Relaxed structures: Cmcm Ca3VN3(010) on Fddd RuGa2(010)

1 cell of Ca3VN3(010) on 2 of RuGa2(010), with [001] along [101]; the film is strained by +0.2% and −4.9% in the plane and +1.8% along its normal. The learned potential PET-MAD placed the film on the substrate, for up to three pairs of terminations. DFT then relaxed up to 6 Å on each side of the interface, with the rest of the substrate held and the rest of the film rigid, and the same atoms of each slab alone.

The interface (30 Ca, 44 Ga, 30 N, 22 Ru and 10 V atoms), relaxed in r2SCAN+rVV10:
136
Lattice="-2.3571 4.3342 0 -7.0712 -4.3342 0 0 0 61.44" pbc="T T F"
Ga -9.407 -0.016 6.931
Ga -4.693 -0.016 6.931
Ru -5.883 -2.175 7.675
Ru -3.525 2.159 7.675
Ga -7.054 -0.003 8.114
Ga -2.34 -0.003 8.114
Ga -8.243 -2.166 8.768
Ga -5.886 2.168 8.768
Ru -9.425 -0.002 9.633
Ru -4.711 -0.002 9.633
Ga -5.888 -2.171 10.195
Ga -3.531 2.163 10.195
Ga -7.069 -0.003 10.928
Ga -2.355 -0.003 10.928
Ru -8.248 -2.168 11.623
Ru -5.891 2.166 11.623
Ga -4.714 0 12.238
Ga 0 0 12.238
Ga -5.893 -2.167 12.958
Ga -3.536 2.167 12.958
Ru -7.071 0 13.618
Ru -2.357 0 13.618
Ga -3.536 -2.167 14.277
Ga -1.179 2.167 14.277
Ga -4.714 0 14.998
Ga 0 0 14.998
Ru -5.893 -2.167 15.657
Ru -3.536 2.167 15.657
Ga -7.071 0 16.317
Ga -2.357 0 16.317
Ga -3.536 -2.167 17.037
Ga -1.179 2.167 17.037
Ru -4.714 0 17.697
Ru 0 0 17.697
Ga -5.893 -2.167 18.356
Ga -3.536 2.167 18.356
Ga -7.071 0 19.076
Ga -2.357 0 19.076
Ru -3.536 -2.167 19.736
Ru -1.179 2.167 19.736
Ga -4.714 0 20.395
Ga 0 0 20.395
Ga -5.893 -2.167 21.116
Ga -3.536 2.167 21.116
Ru -7.071 0 21.775
Ru -2.357 0 21.775
Ga -3.536 -2.167 22.435
Ga -1.179 2.167 22.435
Ga -4.714 0 23.155
Ga 0 0 23.155
Ru -5.897 -2.174 23.808
Ru -3.53 2.175 23.825
Ga -7.072 -0.003 24.471
Ga -2.349 0.012 24.537
Ga -3.538 -2.152 25.091
Ga -8.234 -2.169 25.162
Ru -4.74 0.007 25.768
Ru -9.406 0.002 25.88
Ga -5.888 -2.15 26.659
Ga -3.502 2.124 26.651
Ga -7.069 0.012 27.177
Ga -2.225 -0.023 27.419
Ru -5.855 2.171 27.582
Ru -8.251 -2.13 27.717
Ga -4.76 -0.06 28.411
Ga -6.871 -4.132 28.695
Ca -3.723 -2.269 30.288
Ca -6.96 -1.352 30.342
Ca -2.854 1.187 30.363
N -6.046 -3.645 30.494
N -4.91 -0.105 30.518
N -3.984 3.329 30.915
V -0.249 -0.139 31.508
V -4.932 -0.114 32.384
N -6.265 -0.973 33.205
Ca -2.282 -1.367 33.339
N -0.185 -0.093 33.306
N -3.637 0.718 33.269
Ca -5.21 -3.188 33.391
Ca -1.4 2.05 33.416
Ca -6.433 -1.033 35.747
Ca -0.216 -0.113 35.685
Ca -3.427 0.805 35.742
N -2.394 -1.413 35.84
N -7.468 1.181 35.843
N -1.395 2.053 35.894
V -3.754 -2.28 36.631
V -1.396 2.05 37.716
N -3.751 -2.282 38.454
N -7.107 -1.415 38.504
N -2.756 1.182 38.505
Ca -5.783 -3.53 38.603
Ca -1.719 -1.032 38.604
Ca -4.929 -0.112 38.663
Ca -3.751 -2.28 40.937
Ca -6.962 -1.362 40.993
Ca -2.897 1.134 40.998
N -5.93 -3.58 41.091
N -4.931 -0.114 41.145
N -3.932 3.349 41.094
V -0.218 -0.113 41.883
V -4.932 -0.117 42.968
N -0.215 -0.115 43.706
N -6.291 -0.985 43.756
N -3.572 0.752 43.755
Ca -5.255 -3.2 43.855
Ca -2.248 -1.363 43.855
Ca -1.394 2.055 43.914
Ca -6.433 -1.033 46.25
Ca -0.216 -0.113 46.188
Ca -3.427 0.805 46.245
N -2.394 -1.413 46.343
N -7.468 1.181 46.346
N -1.395 2.053 46.397
V -3.754 -2.28 47.134
V -1.396 2.05 48.219
N -3.751 -2.282 48.957
N -7.107 -1.415 49.007
N -2.756 1.182 49.008
Ca -5.783 -3.53 49.106
Ca -1.719 -1.032 49.106
Ca -4.929 -0.112 49.166
Ca -3.752 -2.279 51.398
Ca -6.96 -1.356 51.487
Ca -2.899 1.127 51.491
N -5.908 -3.579 51.558
N -4.932 -0.114 51.594
N -3.952 3.352 51.556
V -0.216 -0.115 52.302
V -4.929 -0.117 53.41
N -6.321 -1.023 54.095
N -0.218 -0.113 54.097
N -3.542 0.792 54.096
Ca -2.183 -1.289 54.207
Ca -7.678 1.065 54.2
Ca -1.394 2.057 54.479

The strained slab of Cmcm Ca3VN3(010) alone (30 Ca, 30 N and 10 V atoms), relaxed in r2SCAN+rVV10:
70
Lattice="-2.3571 4.3342 0 -7.0712 -4.3342 0 0 0 38.4" pbc="T T F"
Ca -3.701 -2.267 7.134
Ca -6.859 -1.287 7.396
Ca -2.9 1.088 7.398
N -5.856 -3.525 7.462
N -4.88 -0.1 7.494
N -3.903 3.327 7.463
V -0.165 -0.099 8.174
V -4.88 -0.1 9.291
N -0.165 -0.099 9.989
N -3.507 0.771 10.048
Ca -2.202 -1.344 10.123
N -6.251 -0.97 10.051
Ca -7.557 1.145 10.125
Ca -1.343 2.068 10.215
Ca -6.383 -1.019 12.522
Ca -0.166 -0.099 12.46
Ca -3.377 0.819 12.517
N -2.345 -1.399 12.615
N -7.418 1.195 12.618
N -1.346 2.067 12.669
V -3.704 -2.267 13.406
V -1.347 2.064 14.491
N -3.701 -2.268 15.229
N -7.058 -1.401 15.279
N -2.706 1.196 15.28
Ca -1.669 -1.019 15.379
Ca -4.88 -0.098 15.438
Ca -8.091 0.818 15.378
Ca -3.702 -2.266 17.712
Ca -6.913 -1.348 17.768
Ca -2.848 1.148 17.773
N -5.881 -3.567 17.866
N -4.882 -0.1 17.921
N -3.883 3.362 17.869
V -0.169 -0.1 18.658
V -4.882 -0.103 19.743
N -6.242 -0.971 20.531
N -0.166 -0.101 20.481
N -3.522 0.766 20.53
Ca -5.205 -3.186 20.63
Ca -4.555 2.985 20.63
Ca -1.344 2.069 20.689
Ca -6.383 -1.019 23.025
Ca -0.166 -0.099 22.963
Ca -3.377 0.819 23.02
N -2.345 -1.399 23.118
N -7.418 1.195 23.121
N -1.346 2.067 23.172
V -3.704 -2.267 23.909
V -1.347 2.064 24.994
N -3.701 -2.268 25.732
N -7.058 -1.401 25.782
N -2.706 1.196 25.783
Ca -1.669 -1.019 25.881
Ca -4.88 -0.098 25.941
Ca -8.091 0.818 25.881
Ca -3.702 -2.265 28.174
N -5.859 -3.565 28.333
Ca -6.911 -1.342 28.262
Ca -2.85 1.141 28.266
N -3.903 3.365 28.331
N -4.883 -0.1 28.369
V -0.167 -0.101 29.077
V -4.88 -0.103 30.185
N -6.271 -1.009 30.87
N -0.169 -0.1 30.872
N -3.493 0.806 30.871
Ca -2.134 -1.275 30.982
Ca -7.628 1.079 30.975
Ca -1.344 2.071 31.255
